Relaxed point defects in ScMoO3 (R3c)

Each is one defect in a periodic cell, named by the atoms that it adds and removes. Nearby atoms may have rearranged, and its site needn't be the most stable one. Unless it was free, the lattice is the bulk crystal's, which may come from another functional.

One Mo vacancy (Mo15O48Sc16), relaxed in r2SCAN+U:
79
Lattice="5.3463 9.26 0 0 -18.5201 0 0 6.1734 -9.6169" pbc="T T T"
O 1.609 -9.277 -8.645
O 1.847 -6.059 -8.638
O 4.192 -4.776 -8.626
O 1.882 -3.264 -8.645
O 4.49 -1.261 -8.627
O 1.621 -0.029 -8.625
O 4.552 1.411 -8.638
O 1.884 3.226 -8.644
O 4.323 4.594 -8.638
O 2.039 5.983 -8.626
O 4.541 7.852 -8.625
O 4.56 10.643 -8.625
Sc 0.01 -6.192 -7.77
Sc 2.739 -1.579 -7.793
Sc 2.64 7.659 -7.792
Sc 5.343 12.386 -7.793
Mo 2.665 -4.676 -7.221
Mo 0.01 -0.018 -7.222
Mo 5.34 0.01 -7.221
Mo 2.716 4.611 -7.221
O 1.068 -10.813 -6.209
O 0.841 -7.556 -6.191
O 3.769 -6.189 -6.194
O 0.775 -4.789 -6.191
O 3.483 -2.965 -6.209
O 1.07 -1.573 -6.215
O 3.479 -0.188 -6.195
O 0.826 1.678 -6.215
O 3.759 3.03 -6.191
O 0.825 4.463 -6.209
O 3.474 6.323 -6.194
O 3.48 9.101 -6.215
Sc 0.01 -12.365 -5.383
Sc 2.711 -7.73 -5.395
Sc 2.673 1.499 -5.395
Sc 5.338 6.177 -5.395
Mo 0.009 -6.192 -4.797
Mo 2.666 -1.574 -4.813
Mo 0.029 3.061 -4.812
Mo 2.68 7.719 -4.812
O 1.62 -12.372 -3.81
O 1.871 -9.039 -3.82
O 4.297 -7.744 -3.796
O 1.904 -6.356 -3.774
O 4.545 -4.496 -3.81
O 1.545 -3.156 -3.82
O 4.557 -1.707 -3.81
O 1.868 0.132 -3.796
O 4.266 1.51 -3.774
O 1.96 2.881 -3.82
O 4.552 4.791 -3.774
O 4.557 7.558 -3.796
Sc 0.035 -9.311 -2.951
Sc 2.698 -4.61 -2.952
Sc 2.642 4.606 -2.952
Sc 0.01 -0.018 -2.819
Mo 0.01 -12.365 -2.388
Mo 2.7 -7.727 -2.416
Mo 2.681 1.507 -2.416
Mo 5.341 6.167 -2.416
O 3.592 -9.218 -1.598
O 0.839 -1.575 -1.598
O 0.944 1.479 -1.599
O 3.439 -6.11 -1.455
O 3.712 0.058 -1.455
O 3.571 5.998 -1.455
O 1.077 -13.947 -1.424
O 0.846 -10.65 -1.424
O 0.839 -7.866 -1.416
O 1.045 -4.636 -1.417
O 3.453 -3.238 -1.423
O 3.491 3.188 -1.417
Sc 0.008 -15.589 -0.493
Sc 2.802 -10.754 -0.493
Sc 0.01 -6.191 -0.522
Sc 2.565 -1.491 -0.493
Mo 0.017 -9.28 -0.013
Mo 2.681 -4.641 -0.014
Mo 2.678 4.607 -0.014
